Relaxed structures from a DFT study of a free-standing (111) film of 2 cation layers cut from cubic P-43m HfO2; bare

They can include metastable forms, forms that only their symmetry keeps from distorting, and reference structures, such as a clean host or a free molecule. Many lattices were held, and may come from another functional. Learned potentials proposed many of the starting structures, and made any amorphous part.

A film (8 Hf and 16 O atoms), relaxed in r2SCAN+rVV10:
24
Lattice="7.1603 0 0 3.5802 6.201 0 0 0 18.4" pbc="T T F"
O 1.737 1.018 6.994
O 5.424 1.014 7
O 3.577 4.193 6.984
O 7.165 4.13 7.058
Hf 3.58 2.074 7.82
Hf 7.163 2.054 7.761
Hf 5.353 5.18 7.773
Hf 8.97 5.178 7.769
O 3.576 0.058 8.484
O 1.847 3.082 8.503
O 5.315 3.088 8.496
O 3.586 6.194 8.574
O 7.158 2.129 9.832
O 8.892 5.149 9.843
O 3.587 2.06 9.924
O 5.433 5.144 9.85
Hf 7.161 0.007 10.633
Hf 5.39 3.11 10.584
Hf 8.934 3.112 10.589
Hf 7.163 6.189 10.577
O 3.578 4.182 11.342
O 1.745 1.023 11.351
O 5.419 1.018 11.357
O 7.167 4.126 11.416

A film (8 Hf and 16 O atoms), relaxed in r2SCAN+rVV10 with its symmetry held:
24
Lattice="7.1603 0 0 3.5802 6.201 0 0 0 18.4" pbc="T T F"
O 7.16 4.134 6.983
O 1.837 1.06 7.059
O 5.324 1.06 7.059
O 3.58 4.08 7.059
Hf 3.58 2.067 7.768
Hf 7.16 2.088 7.825
Hf 5.388 5.157 7.825
Hf 8.932 5.157 7.825
O 0 0 8.474
O 5.433 3.137 8.569
O 8.887 3.137 8.569
O 7.16 6.128 8.569
O 3.58 2.067 9.824
O 7.16 2.002 9.916
O 5.314 5.2 9.916
O 9.006 5.2 9.916
Hf 0 0 10.581
Hf 3.58 0.021 10.642
Hf 1.808 3.09 10.642
Hf 5.352 3.09 10.642
O 7.16 4.134 11.345
O 1.846 1.066 11.417
O 5.314 1.066 11.417
O 3.58 4.069 11.417

A film (8 Hf and 16 O atoms), relaxed in r2SCAN+rVV10:
24
Lattice="7.1603 0 0 3.5802 6.201 0 0 0 18.4" pbc="T T F"
O 5.315 1.059 7.008
O 7.12 4.153 6.979
O 1.839 1.019 7.06
O 3.612 4.093 7.06
Hf 3.59 2.057 7.762
Hf 7.146 2.078 7.824
Hf 5.389 5.152 7.784
Hf 8.93 5.168 7.823
O 7.115 0.022 8.475
O 8.881 3.136 8.511
O 5.43 3.09 8.573
O 7.195 6.148 8.574
O 3.541 2.086 9.823
O 7.205 2.015 9.921
O 9.015 5.148 9.92
O 5.31 5.196 9.858
Hf 3.567 0.01 10.641
Hf 1.811 3.085 10.601
Hf 5.351 3.1 10.64
Hf 3.591 6.191 10.578
O 7.127 4.149 11.34
O 1.848 1.022 11.42
O 5.316 1.06 11.367
O 3.613 4.082 11.421

A film (8 Hf and 16 O atoms), relaxed in r2SCAN+rVV10:
24
Lattice="7.1603 0 0 3.5802 6.201 0 0 0 18.4" pbc="T T F"
O 1.737 1.061 6.979
O 3.529 4.164 6.978
O 5.424 1.002 7.059
O 7.214 4.101 7.059
Hf 3.566 2.074 7.822
Hf 7.184 2.053 7.76
Hf 5.354 5.175 7.821
Hf 8.974 5.153 7.761
O 3.517 0.035 8.478
O 5.306 3.136 8.479
O 1.853 3.064 8.574
O 3.64 6.163 8.575
O 7.108 2.097 9.825
O 8.896 5.196 9.827
O 3.652 2.024 9.922
O 5.442 5.125 9.921
Hf 7.146 0.007 10.641
Hf 5.395 3.085 10.579
Hf 8.936 3.108 10.64
Hf 7.182 6.186 10.578
O 1.745 1.058 11.341
O 3.535 4.159 11.341
O 5.432 0.999 11.422
O 7.22 4.097 11.422
